Relaxed surfaces of SrPd2As2 (I4/mmm)

Miller indices refer to the conventional cell with roughly a = 4.4 Å, c = 10.1 Å. A slab's termination, or an adsorbate's site, needn't be the most stable one. Unless it was free, the lattice is the bulk crystal's, which may come from another functional.

A (103) slab (12 As, 12 Pd and 6 Sr atoms), relaxed in PBEsol with the first 10 atoms held:
30
Lattice="4.3604 0 0 -2.1802 8.2918 0 0 0 30.1405" pbc="T T F"
Pd 0 2.979 13.06
As 0 0.473 13.392
Sr 0 6.265 13.73
As 2.18 3.765 14.069
Pd 2.18 1.259 14.4
Pd 2.18 7.831 15.74
As 2.18 5.326 16.072
Sr 0 2.826 16.41
As 2.18 0.325 16.749
Pd 0 6.112 17.08
Pd 2.18 1.5 8.109
As 0 7.282 8.178
As 0 2.502 8.411
Sr 2.18 4.924 8.4
Pd 2.18 8.235 8.818
Pd 0 6.265 10.499
As 0 3.799 10.645
Sr 2.18 1.343 11.067
As 2.18 7.217 11.256
Pd 2.18 4.644 11.674
Pd 2.18 4.446 18.467
As 2.18 1.873 18.884
Sr 2.18 7.747 19.073
As 0 5.292 19.496
Pd 0 2.825 19.641
Pd 2.18 0.856 21.322
Sr 2.18 4.167 21.74
As 0 6.589 21.729
As 0 1.809 21.962
Pd 2.18 7.59 22.032

A (112) slab (12 As, 12 Pd and 6 Sr atoms), relaxed in PBEsol:
30
Lattice="5.9566 0 0 0 6.1665 0 0 0 29.9046" pbc="T T F"
As 3.242 0 7.616
Sr 4.337 3.083 8.326
Pd 1.417 1.368 8.606
Pd 1.417 4.798 8.606
As 5.311 0 9.005
As 1.612 3.083 10.3
Pd 5.677 1.542 10.975
Pd 5.677 4.625 10.975
Sr 2.751 0 11.065
As 3.814 3.083 11.618
As 0.079 0 12.974
Pd 4.159 1.557 13.617
Sr 1.167 3.083 13.634
Pd 4.159 4.61 13.617
As 2.259 0 14.296
As 4.439 3.083 15.609
Sr 5.531 0 16.271
Pd 2.539 1.527 16.288
Pd 2.539 4.64 16.288
As 0.662 3.083 16.93
As 2.884 0 18.287
Sr 3.947 3.083 18.839
Pd 1.021 1.541 18.93
Pd 1.021 4.625 18.93
As 5.086 0 19.605
As 1.387 3.083 20.9
Pd 5.281 1.715 21.299
Pd 5.281 4.451 21.299
Sr 2.361 0 21.578
As 3.456 3.083 22.289

A (104) slab (20 As, 20 Pd and 10 Sr atoms), relaxed in PBEsol with the first 15 atoms held:
50
Lattice="4.3604 0 0 0 20.2016 0 0 0 26.4083" pbc="T T F"
Pd 0 8.311 12.104
As 0 10.839 12.108
Sr 2.18 13.361 12.104
As 0 15.884 12.1
Pd 0 18.412 12.104
Sr 0 1.378 13.204
As 2.18 3.901 13.2
Pd 2.18 6.429 13.204
Pd 2.18 16.53 13.204
As 2.18 19.057 13.208
Pd 0 4.546 14.304
As 0 7.074 14.308
Sr 2.18 9.597 14.304
As 0 12.12 14.3
Pd 0 14.647 14.304
As 0 3.154 7.898
Sr 2.18 0.893 7.956
Pd 0 5.672 8.117
Pd 2.18 4.046 8.629
As 2.18 6.626 8.558
Sr 0 8.997 8.867
As 2.18 11.355 8.906
Pd 2.18 13.821 9.205
As 0 14.752 9.738
As 0 19.508 9.747
Pd 0 12.173 9.769
Sr 2.18 17.128 9.982
Pd 0 1.788 10.073
As 2.18 2.691 10.899
As 2.18 7.629 10.946
Pd 2.18 0.049 10.976
Sr 0 5.104 11.012
Pd 2.18 10.125 11.087
Pd 2.18 12.832 15.324
Sr 0 17.829 15.332
As 2.18 0.14 15.522
Pd 2.18 2.709 15.472
As 2.18 15.323 15.457
Pd 0 0.962 16.383
As 0 3.422 16.529
Sr 2.18 5.799 16.466
Pd 0 10.769 16.624
As 0 8.19 16.666
Pd 2.18 9.119 17.196
As 2.18 11.584 17.495
Sr 0 13.923 17.54
Pd 2.18 18.861 17.661
As 2.18 16.316 17.845
Pd 0 17.251 18.265
As 0 19.713 18.357

A (105) slab (24 As, 24 Pd and 12 Sr atoms), relaxed in PBEsol:
60
Lattice="8.7208 0 0 -2.1802 12.0335 0 0 0 26.4804" pbc="T T F"
Sr 0.003 0.192 7.951
As 2.009 2.533 8.096
As 6.363 2.426 8.304
Pd 2.033 4.949 8.618
Pd 6.377 4.88 8.636
Pd 4.163 3.251 9.029
Pd -0.165 3.238 9.052
As -0.156 5.808 9.121
As 4.23 5.819 9.16
Sr 6.489 8.13 9.648
Sr 2.123 8.17 9.567
As 4.413 10.52 9.618
As -0.048 10.59 9.625
Pd 2.561 0.953 9.881
Pd 6.79 0.902 10.22
Pd 2.25 11.106 10.84
Pd 6.526 11.043 11.006
As 0.264 1.633 11.06
As 4.556 1.685 11.068
Sr 2.202 4.128 11.471
Sr 6.564 4.11 11.487
As 4.264 6.635 11.641
As -0.1 6.709 11.563
Pd 4.334 9.235 11.79
Pd 0.054 9.323 11.766
Pd 2.045 7.275 12.715
Pd 6.421 7.075 12.806
As 6.558 9.609 13.031
As 2.188 9.767 13.016
Sr 2.194 0.206 13.158
Sr 6.526 0.161 13.323
As -0.018 2.792 13.449
As 4.353 2.633 13.465
Pd 0.12 5.325 13.674
Pd 4.495 5.126 13.766
Pd 6.487 3.078 14.714
Pd 2.207 3.165 14.69
As 2.277 5.765 14.839
As 6.641 5.692 14.917
Sr -0.023 8.291 14.993
Sr 4.339 8.272 15.01
As 1.984 10.716 15.413
As 6.276 10.767 15.42
Pd 0.015 1.357 15.474
Pd 4.291 1.294 15.641
Pd -0.249 11.499 16.261
Pd 3.98 11.448 16.6
Sr 0.052 4.27 16.833
As 6.589 1.81 16.855
As 2.128 1.881 16.862
Sr 4.418 4.23 16.913
As 2.31 6.581 17.32
As 6.696 6.593 17.359
Pd 6.705 9.163 17.428
Pd 2.377 9.149 17.452
Pd 0.163 7.52 17.845
Pd 4.507 7.451 17.862
As 0.177 9.975 18.176
As 4.532 9.867 18.384
Sr -0.003 0.175 18.53
